Relaxed structures: Cmcm Pd3S(110) on Pnnm OsSb2(010)

4 cells of Pd3S(110) on 6 of OsSb2(010), with [001] along [001]; the film is strained by +2.4% and −2.0% in the plane and +0.2% along its normal. The learned potential PET-MAD placed the film on the substrate, for up to three pairs of terminations. DFT then relaxed up to 6 Å on each side of the interface, with the rest of the substrate held and the rest of the film rigid, and the same atoms of each slab alone.

The strained slab of Cmcm Pd3S(110) alone (72 Pd and 24 S atoms), relaxed in r2SCAN+rVV10:
96
Lattice="6.4512 0 0 0 17.8501 0 0 0 25.6" pbc="T T F"
S 6.393 2.737 6.793
S 0.049 7.198 6.794
S 6.394 11.661 6.793
S 0.049 16.123 6.794
Pd 3.417 3.841 7.531
Pd 3.044 8.304 7.528
Pd 3.42 12.766 7.531
Pd 3.038 17.229 7.528
Pd 4.882 1.576 8.063
Pd 1.577 1.765 8.085
Pd 1.569 6.037 8.053
Pd 4.872 6.232 8.096
Pd 4.883 10.501 8.063
Pd 1.578 10.69 8.084
Pd 1.568 14.96 8.053
Pd 4.871 15.158 8.096
Pd 6.352 3.997 8.677
Pd 0.114 8.459 8.676
Pd 6.35 12.921 8.676
Pd 0.115 17.384 8.676
S 3.206 0.753 9.349
S 3.236 5.215 9.35
S 3.207 9.678 9.349
S 3.236 14.14 9.35
Pd 3.232 3.001 10.114
Pd 3.182 7.462 10.113
Pd 3.231 11.926 10.114
Pd 3.182 16.387 10.112
Pd 6.433 1.781 10.388
Pd 0.012 6.244 10.39
Pd 6.435 10.706 10.388
Pd 0.01 15.169 10.39
S 6.45 4.029 11.068
S 0.009 8.492 11.067
S 6.45 12.954 11.067
S 0.009 17.417 11.067
Pd 3.218 0.796 11.714
Pd 3.227 5.26 11.714
Pd 3.218 9.722 11.714
Pd 3.227 14.185 11.714
Pd 1.608 3.074 12.392
Pd 4.834 3.075 12.392
Pd 1.608 7.536 12.392
Pd 4.834 7.538 12.392
Pd 1.608 11.999 12.392
Pd 4.834 12.001 12.392
Pd 1.608 16.461 12.392
Pd 4.834 16.463 12.392
Pd 0.004 0.877 13.044
Pd 0.004 5.339 13.044
Pd 0.004 9.802 13.044
Pd 0.004 14.265 13.044
S 3.234 2.123 13.722
S 3.234 6.585 13.722
S 3.234 11.048 13.722
S 3.234 15.51 13.722
Pd 3.405 4.407 14.351
Pd 3.405 8.869 14.351
Pd 3.405 13.332 14.351
Pd 3.405 17.794 14.351
Pd 6.307 3.095 14.743
Pd 6.307 7.558 14.743
Pd 6.307 12.02 14.743
Pd 6.307 16.483 14.743
S 6.427 0.842 15.446
S 6.427 5.304 15.446
S 6.427 9.767 15.446
S 6.427 14.229 15.446
Pd 3.576 2.227 15.982
Pd 3.576 6.689 15.982
Pd 3.576 11.152 15.982
Pd 3.576 15.614 15.982
Pd 1.829 0.002 16.481
Pd 1.829 4.465 16.481
Pd 1.829 8.927 16.481
Pd 1.829 13.39 16.481
Pd 4.82 0.008 16.981
Pd 4.82 4.471 16.981
Pd 4.82 8.933 16.981
Pd 4.82 13.396 16.981
Pd 0.017 2.212 17.333
Pd 0.017 6.674 17.333
Pd 0.017 11.137 17.333
Pd 0.017 15.599 17.333
Pd 2.539 2.102 18.448
Pd 2.539 6.565 18.448
Pd 2.539 11.027 18.448
Pd 2.539 15.49 18.448
S 3.067 4.316 18.556
S 3.067 8.779 18.556
S 3.067 13.242 18.556
S 3.067 17.704 18.556
Pd 0.667 4.371 18.819
Pd 0.667 8.834 18.819
Pd 0.667 13.296 18.819
Pd 0.667 17.759 18.819
